Relaxed structures from a DFT study of these cases:
- Al on Ga's site with added H near the interface of amorphous HfO2 on amorphous InGa3Zn2O8
- Al on Ga's site near the interface of amorphous HfO2 on amorphous InGa3Zn2O8

They can include metastable forms and reference structures, such as a clean host or a free molecule. Learned potentials proposed many of the starting structures, and made any amorphous part.

A periodic cell (Ga30HHf40In10O160Zn20, net moment 1 μB), relaxed in r2SCAN:
261
Lattice="11 0 0 0 11 0 0 0 25.96" pbc="T T T"
O 6.291 8.378 -0.002
Ga 0.856 4.85 0.198
O 0.619 1.342 0.376
Ga 1.801 9.341 0.518
O 4.501 5.741 0.725
O 4.257 10.995 0.651
O 0.599 7.974 0.759
O 3.447 8.46 0.904
Zn 4.737 1.898 0.957
O 10.244 5.822 0.959
In 9.712 2.444 1.086
O 7.665 9.966 1.328
Zn 7.251 0.863 1.708
O 1.811 5.497 1.702
O 7.17 5.879 1.701
Zn 7.074 7.973 1.788
In 9.755 9.844 1.831
O 0.993 10.338 1.89
Ga 1.388 1.294 2.112
O 6.17 2.625 2.129
Zn 5.688 4.589 2.06
Ga 4.479 9.775 2.085
O 3.141 2.038 2.174
Ga 0.47 6.773 2.263
O 9.062 7.806 2.32
O 0.581 3.044 2.394
In 3.438 6.784 2.438
O 9.309 0.875 2.476
O 8.848 3.709 2.542
Ga 8.877 5.587 2.522
Zn 2.623 3.845 2.719
O 5.215 8.078 2.857
O 5.751 0.052 2.985
O 1.658 7.848 3.179
O 4.224 4.93 3.37
O 3.297 10.18 3.446
Zn 7.5 2.858 3.61
O 10.564 5.794 3.57
Zn 4.064 1.028 3.674
Ga 1.454 9.655 3.689
Ga 0.186 4.085 3.897
O 1.135 0.746 4.007
O 10.317 9.656 4.009
O 8.133 6.061 4.267
In 10.07 0.829 4.507
In 9.078 7.939 4.481
Ga 6.744 10.615 4.452
O 1.907 4.289 4.627
Ga 5.444 7.843 4.708
O 7.099 8.848 4.69
O 3.452 6.954 4.871
O 8.011 0.949 4.953
O 10.219 2.993 5.029
O 6.544 3.552 5.079
Ga 3.507 5.11 5.154
O 3.656 1.879 5.3
Ga 7.208 5.166 5.535
O 1.667 9.446 5.612
O 5.831 6.364 5.721
O 5.862 0.186 5.974
In 1.961 0.893 5.961
Ga 2.768 8.08 6.144
Zn 5.034 2.859 6.172
O 9.773 7.908 6.445
O 4.601 8.666 6.368
O 10.892 0.398 6.601
H 1.895 3.44 6.694
Zn 0.013 9.342 6.7
Ga 7.414 1.015 6.769
Ga 10.426 3.459 6.775
O 3.957 4.459 6.845
O 1.283 2.802 7.128
O 8.003 5.155 7.23
O 10.619 5.189 7.248
Ga 4.792 10.328 7.167
Zn 5.697 7.22 7.415
O 3.097 10.969 7.494
O 6.352 2.305 7.553
Ga 9.141 6.62 7.604
O 9.237 2.361 7.671
O 2.055 7.503 7.738
O 8.373 10.742 7.777
O 7.443 7.632 8.213
Ga 9.951 0.633 8.267
Zn 0.936 5.958 8.319
O 5.861 10.414 8.633
In 7.723 3.59 8.671
O 0.399 9.824 8.681
Ga 4.214 4.656 8.781
O 4.571 6.639 8.876
Ga 7.492 9.396 8.873
Zn 1.817 2.605 9.005
Ga 2.217 10.286 8.969
O 3.789 2.846 9.142
Zn 5.484 1.528 9.178
O 10.218 6.894 9.211
Ga 2.896 7.384 9.477
O 6.026 4.602 9.567
O 2.391 5.469 9.599
O 3.512 9.163 9.644
O 1.942 0.782 9.966
Ga 10.732 8.687 10.037
O 9.908 0.99 10.103
O 7.191 2.032 10.078
In 6.332 6.614 10.207
O 8.96 9.316 10.153
O 8.866 4.151 10.464
O 6.444 8.8 10.493
O 1.361 7.843 10.608
O 1.099 3.152 10.694
Ga 9.564 5.863 10.679
Ga 4.915 9.88 10.733
O 4.859 0.702 10.79
Ga 8.288 0.908 11.042
Zn 0.504 0.446 11.178
In 3.334 1.983 11.225
O 8.158 6.845 11.193
Ga 1.835 4.786 11.398
Zn 7.199 3.458 11.539
O 3.538 4.017 11.671
O 10.99 5.333 11.686
Ga 7.963 8.778 11.712
O 5.062 6.691 11.87
O 0.104 9.605 11.876
In 10.248 3.132 11.997
O 7.681 10.649 12.233
O 8.304 2.09 12.521
Ga 4.707 5.069 12.531
Ga 1.151 8.037 12.507
O 4.584 9.399 12.452
O 10.95 1.297 12.835
O 2.124 6.324 12.832
O 2.773 0.912 12.916
O 6.221 4.134 12.959
Zn 5.709 8.032 13.225
O 1.294 3.713 13.294
O 10.602 7.406 13.412
O 7.611 8.21 13.405
Zn 10.364 10.398 13.481
Zn 3.46 10.218 13.658
O 9.716 4.187 13.801
Hf 0.256 5.514 13.863
Hf 7.401 0.796 14.097
Hf 1.54 1.939 14.098
O 2.116 8.625 14.072
O 4.295 5.236 14.381
Zn 8.927 7.421 14.563
O 5.711 2.021 14.695
Hf 3.176 6.919 14.722
O 8.919 10.672 14.746
Hf 5.753 4.016 15.03
O 4.916 7.933 14.991
O 0.538 10.816 15.059
O 8.446 2.132 15.344
O 6.114 10.613 15.285
O 1.658 5.654 15.369
O 3.006 2.43 15.493
O 3.302 10.574 15.55
O 7.341 5.064 15.571
O 10.072 5.951 15.606
O 0.36 2.23 15.74
Hf 9.142 4.077 15.802
Hf 9.932 0.855 16.11
Hf 4.593 0.996 16.116
O 7.937 7.873 16.178
Hf 1.558 9.468 16.16
Hf 6.16 8.865 16.442
O 2.682 7.669 16.609
O 10.981 8.116 16.699
O 5.409 3.94 17.012
Hf 1.816 3.004 17.144
O 10.954 4.132 17.064
Hf 0.682 6.217 17.079
O 10.123 10.39 17.504
O 5.939 1.208 17.614
O 5.463 7.186 17.559
O 8.434 4.278 17.706
Hf 9.13 8.503 17.747
Hf 6.848 5.638 17.791
O 9.503 1.838 17.887
O 3.488 1.889 17.889
O 4.94 9.711 17.947
O 7.491 9.712 17.905
O 2.148 10.098 17.899
O 2.181 4.835 18.015
Hf 3.673 8.086 18.439
O 1.032 1.788 18.544
O 8.23 6.853 18.685
Hf 5.271 2.853 18.793
Hf 10.042 3.653 18.897
O 10.743 5.777 18.902
O 1.643 7.523 18.988
Hf 6.395 10.944 19.224
Hf 10.057 0.422 19.259
Hf 2.659 0.514 19.317
O 6.059 4.785 19.402
O 10.127 8.451 19.548
O 3.824 6.469 19.682
O 6.907 2.103 19.793
Hf 1.77 5.631 19.922
O 4.614 0.938 19.992
O 3.239 9.425 20.1
O 8.348 10.815 20.128
O 0.767 10.797 20.174
O 0.712 3.911 20.317
O 8.835 4.531 20.251
O 4.177 3.45 20.422
Hf 9.454 6.505 20.439
O 9.841 2.091 20.466
Hf 0.961 8.781 20.518
O 6.13 9.754 20.945
O 2.344 1.624 21.128
Hf 4.733 5.327 21.171
Hf 7.613 3.253 21.284
O 0.399 6.798 21.267
O 8.048 7.695 21.313
Hf 0.539 2.31 21.537
O 2.645 5.59 21.746
Hf 8.096 9.634 21.814
Hf 4.356 9.047 21.864
O 10.259 9.495 21.928
Hf 4.198 2.014 21.987
O 6.631 4.9 21.97
O 5.289 7.183 22.016
O 2.269 8.44 22.16
O 6.216 2.136 22.495
O 9.132 5.712 22.45
O 4.202 10.967 22.512
O 8.687 2.823 22.949
O 4.232 3.975 22.89
Hf 7.235 6.673 22.934
O 0.456 3.494 23.13
Hf 1.613 6.759 23.076
O 0.413 0.945 23.229
O 7.212 8.697 23.501
O 8.661 10.766 23.502
Hf 10.654 10.157 23.743
Hf 9.629 4.403 23.889
O 0.282 8.195 23.943
O 3.15 1.723 24.015
O 4.273 8.928 24.013
Hf 7.093 2.193 24.397
O 3.097 6.364 24.396
O 0.302 5.79 24.522
O 5.789 5.957 24.458
Hf 3.905 10.867 24.546
O 6.052 0.304 24.677
Hf 1.252 2.194 24.659
O 8.484 6.519 24.714
Hf 4.128 4.483 24.774
O 1.898 10.286 24.923
O 8.015 3.909 25.083
Hf 7.483 9.962 25.155
Hf 4.635 7.455 25.345
O 5.408 3.001 25.382
Hf 10.175 7.36 25.398
O 10.659 3.5 25.529
O 2.318 3.83 25.473
O 9.598 9.411 25.526
Zn 7.186 5.476 25.807
O 8.188 1.263 25.883

A periodic cell (Ga30HHf40In10O160Zn20, net moment 1 μB), relaxed in r2SCAN:
261
Lattice="11 0 0 0 11 0 0 0 25.96" pbc="T T T"
Ga 0.836 4.859 0.157
O 0.593 1.305 0.344
Ga 1.797 9.343 0.53
O 4.504 5.739 0.683
O 4.283 10.974 0.653
O 0.535 8.026 0.788
O 10.234 5.836 0.932
O 3.445 8.453 0.883
Zn 4.758 1.876 0.97
In 9.705 2.43 1.068
O 7.667 9.963 1.321
O 1.798 5.513 1.637
Zn 7.261 0.844 1.726
O 7.154 5.853 1.69
Zn 7.048 7.968 1.787
In 9.757 9.814 1.828
O 1.005 10.339 1.915
Zn 5.703 4.551 2.03
Ga 1.367 1.261 2.1
O 3.123 2.006 2.136
O 6.212 2.606 2.124
Ga 4.499 9.757 2.09
O 0.546 3.001 2.334
Ga 0.472 6.766 2.253
O 9 7.785 2.332
In 3.445 6.785 2.38
O 9.314 0.863 2.469
Ga 8.857 5.622 2.517
O 8.91 3.728 2.569
Zn 2.556 3.826 2.58
O 5.222 8.055 2.86
O 5.747 0.04 2.998
O 1.681 7.837 3.14
O 4.197 4.902 3.258
O 10.539 5.804 3.546
O 3.313 10.14 3.454
Zn 7.555 2.839 3.608
Zn 4.008 0.991 3.665
Ga 1.478 9.638 3.721
Ga 0.073 4.045 3.818
O 1.154 0.73 4.038
O 10.293 9.629 3.991
O 8.109 6.061 4.283
O 1.826 4.276 4.439
In 10.07 0.79 4.503
In 9.034 7.943 4.496
Ga 6.713 10.615 4.488
Ga 5.421 7.807 4.733
O 7.056 8.843 4.73
O 3.463 6.926 4.834
O 8.001 0.946 4.94
O 10.219 2.955 5.031
Ga 3.39 5.072 4.952
O 6.583 3.55 5.059
O 3.663 1.918 5.252
Ga 7.201 5.167 5.559
O 1.618 9.313 5.601
O 5.798 6.328 5.763
O 5.86 0.22 6.009
In 1.901 1.142 6.011
Zn 5.101 2.803 6.089
Ga 2.756 8.012 6.14
O 4.578 8.623 6.407
O 9.713 7.899 6.468
O 10.843 0.35 6.57
O 3.835 4.401 6.632
Zn 10.993 9.322 6.675
Ga 7.462 1.085 6.773
Ga 10.507 3.389 6.79
H 3.054 3.868 6.875
Ga 4.752 10.323 7.144
O 1.209 2.755 7.238
O 10.537 5.14 7.305
O 7.904 5.188 7.297
O 3.051 10.984 7.42
Zn 5.615 7.115 7.481
O 6.336 2.348 7.556
O 9.159 2.317 7.594
Ga 9.128 6.592 7.625
O 2.08 7.396 7.739
O 8.335 10.748 7.794
Ga 9.945 0.62 8.242
Zn 0.931 5.884 8.299
O 7.372 7.623 8.284
O 5.795 10.405 8.644
In 7.747 3.587 8.685
O 0.389 9.819 8.656
Ga 7.457 9.418 8.873
Ga 2.204 10.302 8.913
Zn 1.731 2.633 9.019
O 4.572 6.524 9.035
O 3.785 2.88 9.137
Zn 5.493 1.508 9.152
O 10.222 6.907 9.213
Ga 4.221 4.636 9.543
Ga 2.862 7.381 9.491
O 3.5 9.156 9.583
O 2.315 5.497 9.706
O 6.144 4.585 9.898
O 1.94 0.76 9.965
Ga 10.72 8.698 10.015
O 9.934 1.036 10.081
O 7.201 2.014 10.051
O 8.962 9.354 10.141
In 6.427 6.698 10.249
O 8.929 4.156 10.441
O 6.465 8.87 10.536
O 1.343 7.896 10.624
Ga 9.599 5.875 10.681
Ga 4.888 9.907 10.691
O 4.84 0.734 10.778
O 1.251 3.126 10.809
Ga 8.312 0.94 11.03
Zn 0.499 0.455 11.178
In 3.292 1.998 11.192
O 8.24 6.894 11.254
Zn 7.159 3.498 11.506
O 3.721 4.186 11.472
Ga 1.855 4.829 11.51
O 10.985 5.301 11.723
Ga 8.009 8.843 11.732
O 5.154 6.757 11.918
O 0.077 9.644 11.898
In 10.24 3.145 11.994
O 7.729 10.703 12.251
O 4.521 9.424 12.412
O 8.315 2.143 12.499
Ga 1.143 8.093 12.515
Ga 4.822 5.145 12.588
O 2.132 6.378 12.83
O 0.025 1.359 12.852
O 2.863 1.009 12.96
O 6.257 4.122 13.035
Zn 5.722 8.151 13.232
O 1.474 3.826 13.304
O 10.608 7.427 13.42
O 7.625 8.287 13.421
Zn 10.368 10.454 13.495
Zn 3.463 10.262 13.663
O 9.828 4.137 13.854
Hf 0.265 5.555 13.89
Hf 7.421 0.842 14.107
Hf 1.617 2.043 14.099
O 2.118 8.658 14.078
O 4.274 5.254 14.38
Zn 8.943 7.489 14.565
O 5.739 2.037 14.738
Hf 3.183 6.965 14.723
O 8.919 10.71 14.764
O 4.924 7.966 14.99
Hf 5.708 4.02 15.081
O 0.508 10.781 15.076
O 8.487 2.165 15.348
O 6.122 10.629 15.279
O 1.664 5.705 15.379
O 3.086 2.507 15.512
O 3.286 10.614 15.549
O 7.308 5.077 15.6
O 10.058 5.984 15.608
O 0.47 2.19 15.767
Hf 9.118 4.122 15.814
Hf 9.964 0.877 16.116
Hf 4.609 0.996 16.137
O 7.949 7.902 16.18
Hf 1.56 9.482 16.171
Hf 6.17 8.886 16.447
O 2.703 7.698 16.614
O 10.987 8.129 16.716
O 10.955 4.137 17.043
O 5.396 3.972 17.061
Hf 0.681 6.231 17.093
Hf 1.845 3.014 17.168
O 10.11 10.409 17.513
O 5.958 1.227 17.626
O 5.474 7.207 17.569
O 8.435 4.292 17.725
Hf 6.844 5.648 17.818
Hf 9.133 8.519 17.757
O 3.497 1.883 17.9
O 9.527 1.857 17.889
O 4.931 9.742 17.926
O 7.486 9.719 17.922
O 2.135 10.123 17.911
O 2.181 4.854 18.018
Hf 3.682 8.101 18.444
O 1.046 1.816 18.579
O 8.234 6.867 18.691
Hf 5.277 2.859 18.818
Hf 10.058 3.667 18.899
O 10.745 5.785 18.903
O 1.65 7.535 18.988
Hf 6.407 10.961 19.234
Hf 10.065 0.441 19.266
Hf 2.668 0.522 19.331
O 6.074 4.788 19.436
O 10.133 8.46 19.553
O 3.832 6.477 19.683
O 6.919 2.11 19.802
Hf 1.78 5.646 19.928
O 4.626 0.952 20.002
O 3.25 9.44 20.096
O 8.357 10.829 20.133
O 0.768 10.812 20.189
O 0.723 3.928 20.323
O 8.849 4.542 20.257
O 4.171 3.461 20.43
Hf 9.459 6.516 20.445
O 9.845 2.109 20.468
Hf 0.963 8.794 20.518
O 6.135 9.764 20.942
O 2.356 1.628 21.138
Hf 4.738 5.336 21.184
Hf 7.62 3.269 21.285
O 0.405 6.808 21.265
O 8.052 7.706 21.312
Hf 0.549 2.316 21.53
O 2.653 5.602 21.75
Hf 8.101 9.646 21.817
Hf 4.363 9.06 21.861
O 10.261 9.494 21.935
Hf 4.203 2.025 22.001
O 6.637 4.909 21.982
O 5.292 7.195 22.011
O 2.273 8.454 22.151
O 6.22 2.148 22.496
O 9.136 5.724 22.454
O 4.209 10.977 22.516
O 8.691 2.823 22.944
O 4.237 3.983 22.896
Hf 7.237 6.686 22.932
O 0.459 3.493 23.125
Hf 1.618 6.775 23.073
O 0.422 0.944 23.217
O 7.203 8.714 23.495
O 8.662 10.778 23.498
Hf 10.655 10.167 23.747
Hf 9.631 4.397 23.875
O 3.157 1.725 24.022
O 0.301 8.211 23.954
O 4.272 8.935 24
Hf 7.09 2.2 24.398
O 5.791 5.965 24.438
O 3.09 6.366 24.392
O 0.293 5.798 24.497
Hf 3.908 10.87 24.551
O 6.052 0.315 24.672
Hf 1.25 2.185 24.656
O 8.468 6.549 24.711
Hf 4.121 4.483 24.784
O 1.91 10.286 24.935
O 8.019 3.918 25.077
Hf 7.482 9.97 25.153
Hf 4.64 7.458 25.319
O 5.408 3.006 25.395
Hf 10.167 7.366 25.384
O 10.656 3.495 25.513
O 2.311 3.826 25.47
O 9.584 9.415 25.512
Zn 7.182 5.484 25.791
O 8.186 1.265 25.877
O 6.285 8.384 25.956

A periodic cell (Ga30HHf40In10O160Zn20, charge -1), relaxed in r2SCAN:
261
Lattice="11 0 0 0 11 0 0 0 25.96" pbc="T T T"
Ga 0.861 4.84 0.204
O 0.628 1.328 0.351
Ga 1.819 9.351 0.538
O 4.269 10.992 0.64
O 4.514 5.732 0.713
O 0.567 8.023 0.782
O 10.271 5.827 0.942
O 3.458 8.456 0.896
Zn 4.774 1.889 0.99
In 9.721 2.447 1.075
O 7.687 9.966 1.309
Zn 7.285 0.86 1.714
O 1.833 5.514 1.678
O 7.173 5.876 1.697
Zn 7.082 7.98 1.783
In 9.785 9.825 1.816
O 1.036 10.362 1.907
Ga 1.397 1.3 2.104
O 6.228 2.627 2.128
Zn 5.72 4.575 2.091
Ga 4.498 9.781 2.08
O 3.153 2.032 2.156
O 0.582 3.051 2.34
Ga 0.506 6.785 2.264
O 9.048 7.791 2.305
O 9.336 0.868 2.444
O 8.889 3.735 2.531
Ga 8.888 5.619 2.519
In 3.465 6.772 2.465
Zn 2.635 3.841 2.687
O 5.232 8.081 2.838
O 5.756 0.063 2.96
O 1.702 7.87 3.151
O 4.242 4.901 3.367
O 3.333 10.172 3.458
Zn 7.576 2.846 3.626
O 10.582 5.811 3.553
Zn 4.037 1.014 3.699
Ga 1.492 9.679 3.723
Ga 0.152 4.074 3.856
O 1.174 0.781 4.025
O 10.33 9.649 3.963
O 8.153 6.074 4.265
Ga 6.748 10.669 4.445
In 10.087 0.802 4.486
O 1.885 4.253 4.543
In 9.073 7.962 4.481
Ga 5.463 7.895 4.691
O 7.11 8.903 4.669
O 8.017 1.012 4.889
O 3.447 6.89 4.865
O 10.206 2.984 4.998
O 6.642 3.559 5.112
Ga 3.445 5.044 5.15
O 3.681 2.006 5.251
Ga 7.212 5.215 5.547
O 1.641 9.375 5.599
O 5.882 6.456 5.723
O 5.881 0.288 5.949
In 1.879 1.292 5.996
Zn 5.101 2.908 6.118
Ga 2.748 8.036 6.102
O 4.561 8.726 6.295
O 10.814 0.363 6.544
O 9.73 7.939 6.455
Ga 7.484 1.171 6.73
Zn 0.017 9.351 6.676
Ga 10.387 3.444 6.763
O 4.065 4.519 6.829
Ga 4.733 10.415 7.055
O 10.524 5.198 7.239
O 1.025 2.734 7.293
O 7.927 5.202 7.271
O 3.077 0.155 7.436
Zn 5.676 7.324 7.397
O 6.263 2.303 7.617
O 9.051 2.345 7.559
Ga 9.126 6.627 7.606
O 2.027 7.463 7.701
O 8.302 10.802 7.8
Ga 9.928 0.654 8.213
Zn 0.933 5.901 8.231
O 7.423 7.646 8.246
H 3.682 2.42 8.278
O 5.783 10.312 8.561
In 7.639 3.64 8.688
Ga 4.165 4.808 8.718
O 0.395 9.85 8.662
O 4.543 6.755 8.865
Ga 7.482 9.416 8.851
Ga 2.192 10.403 8.883
Zn 1.378 2.661 9.088
O 3.541 2.969 9.066
Zn 5.764 1.238 9.18
O 10.211 6.912 9.21
Ga 2.828 7.448 9.44
O 5.915 4.633 9.564
O 2.382 5.504 9.583
O 3.422 9.232 9.611
O 1.903 0.837 9.976
Ga 10.722 8.694 9.999
O 9.956 1.052 10.066
O 7.245 2.037 10.126
In 6.331 6.652 10.172
O 8.955 9.368 10.152
O 8.846 4.173 10.473
O 6.429 8.85 10.502
O 1.332 7.851 10.617
O 4.799 0.699 10.701
Ga 9.559 5.884 10.674
Ga 4.845 9.858 10.706
O 1.111 3.181 10.845
Ga 8.37 0.905 11.054
Zn 0.494 0.426 11.198
In 3.297 1.996 11.173
O 8.151 6.877 11.192
Ga 1.855 4.873 11.404
Zn 7.256 3.46 11.592
O 3.551 4.031 11.607
O 10.979 5.36 11.706
Ga 7.956 8.804 11.703
O 5.094 6.689 11.87
O 0.085 9.618 11.891
In 10.266 3.146 12.05
O 7.697 10.68 12.25
O 4.541 9.391 12.433
O 8.366 2.087 12.546
Ga 4.741 5.052 12.49
Ga 1.141 8.066 12.504
O 2.119 6.344 12.817
O 2.853 0.968 12.93
O 0.013 1.304 12.883
O 6.217 4.097 12.986
Zn 5.705 8.044 13.206
O 1.32 3.762 13.375
O 10.61 7.441 13.45
O 7.603 8.247 13.404
Zn 10.364 10.395 13.503
Zn 3.457 10.238 13.657
O 9.714 4.208 13.819
Hf 0.248 5.542 13.877
Hf 7.428 0.803 14.111
Hf 1.617 1.989 14.105
O 2.131 8.631 14.068
O 4.273 5.239 14.336
Zn 8.937 7.484 14.554
O 5.755 2.02 14.728
Hf 3.186 6.931 14.705
O 8.912 10.665 14.777
O 4.929 7.933 14.985
Hf 5.685 4.009 15.052
O 0.493 10.722 15.088
O 6.116 10.609 15.288
O 8.51 2.138 15.35
O 1.659 5.697 15.366
O 3.103 2.499 15.502
O 3.281 10.612 15.543
O 7.287 5.056 15.588
O 10.06 5.964 15.624
O 0.496 2.12 15.793
Hf 9.1 4.109 15.801
Hf 9.965 0.841 16.123
Hf 4.617 0.986 16.129
O 7.95 7.881 16.174
Hf 1.576 9.447 16.168
Hf 6.167 8.86 16.439
O 2.716 7.671 16.61
O 10.994 8.109 16.727
O 5.391 3.942 17.044
O 10.953 4.1 17.027
Hf 0.676 6.202 17.08
Hf 1.852 2.987 17.164
O 10.097 10.383 17.53
O 5.962 1.204 17.625
O 5.474 7.184 17.567
O 8.431 4.271 17.715
Hf 6.839 5.625 17.808
Hf 9.133 8.492 17.758
O 9.532 1.831 17.897
O 3.501 1.858 17.895
O 4.933 9.716 17.926
O 7.482 9.687 17.924
O 2.143 10.097 17.91
O 2.178 4.831 18.011
Hf 3.683 8.079 18.444
O 1.054 1.796 18.588
O 8.231 6.84 18.687
Hf 5.282 2.837 18.814
Hf 10.06 3.645 18.889
O 10.745 5.76 18.894
O 1.655 7.516 18.992
Hf 6.409 10.936 19.234
Hf 10.071 0.42 19.275
Hf 2.672 0.499 19.332
O 6.07 4.768 19.424
O 10.134 8.43 19.555
O 3.834 6.451 19.68
O 6.924 2.092 19.799
Hf 1.782 5.626 19.924
O 4.63 0.931 19.997
O 3.257 9.418 20.1
O 8.36 10.808 20.131
O 8.849 4.52 20.247
O 0.777 10.785 20.188
O 0.722 3.91 20.316
O 4.178 3.44 20.43
Hf 9.461 6.492 20.443
O 9.847 2.091 20.474
Hf 0.967 8.768 20.523
O 6.141 9.744 20.945
O 2.359 1.613 21.138
Hf 4.742 5.316 21.187
Hf 7.629 3.248 21.288
O 0.411 6.783 21.264
O 8.055 7.682 21.309
Hf 0.553 2.306 21.533
O 2.655 5.579 21.748
Hf 8.112 9.622 21.817
Hf 4.368 9.039 21.871
O 10.274 9.474 21.93
Hf 4.207 2.01 22.006
O 6.644 4.892 21.977
O 5.299 7.175 22.012
O 2.281 8.428 22.154
O 9.142 5.706 22.446
O 6.227 2.131 22.49
O 4.213 10.96 22.511
O 4.248 3.974 22.901
Hf 7.244 6.667 22.94
O 8.697 2.82 22.951
O 0.466 3.493 23.119
Hf 1.626 6.748 23.082
O 0.424 0.939 23.22
O 7.225 8.692 23.495
O 8.677 10.76 23.486
Hf 10.673 10.149 23.745
Hf 9.637 4.4 23.89
O 0.307 8.189 23.947
O 3.162 1.715 24.008
O 4.284 8.92 24.009
Hf 7.097 2.191 24.399
O 3.111 6.362 24.392
O 0.314 5.785 24.514
O 5.803 5.957 24.453
Hf 3.911 10.858 24.549
O 6.06 0.3 24.662
Hf 1.262 2.191 24.652
O 8.497 6.512 24.71
Hf 4.143 4.48 24.794
O 1.908 10.273 24.922
O 8.025 3.908 25.083
Hf 7.497 9.967 25.15
O 5.418 2.991 25.385
Hf 10.188 7.354 25.397
Hf 4.643 7.452 25.357
O 10.67 3.494 25.513
O 2.326 3.826 25.467
O 9.605 9.406 25.5
Zn 7.192 5.471 25.81
O 8.201 1.252 25.858
O 6.301 8.381 25.946
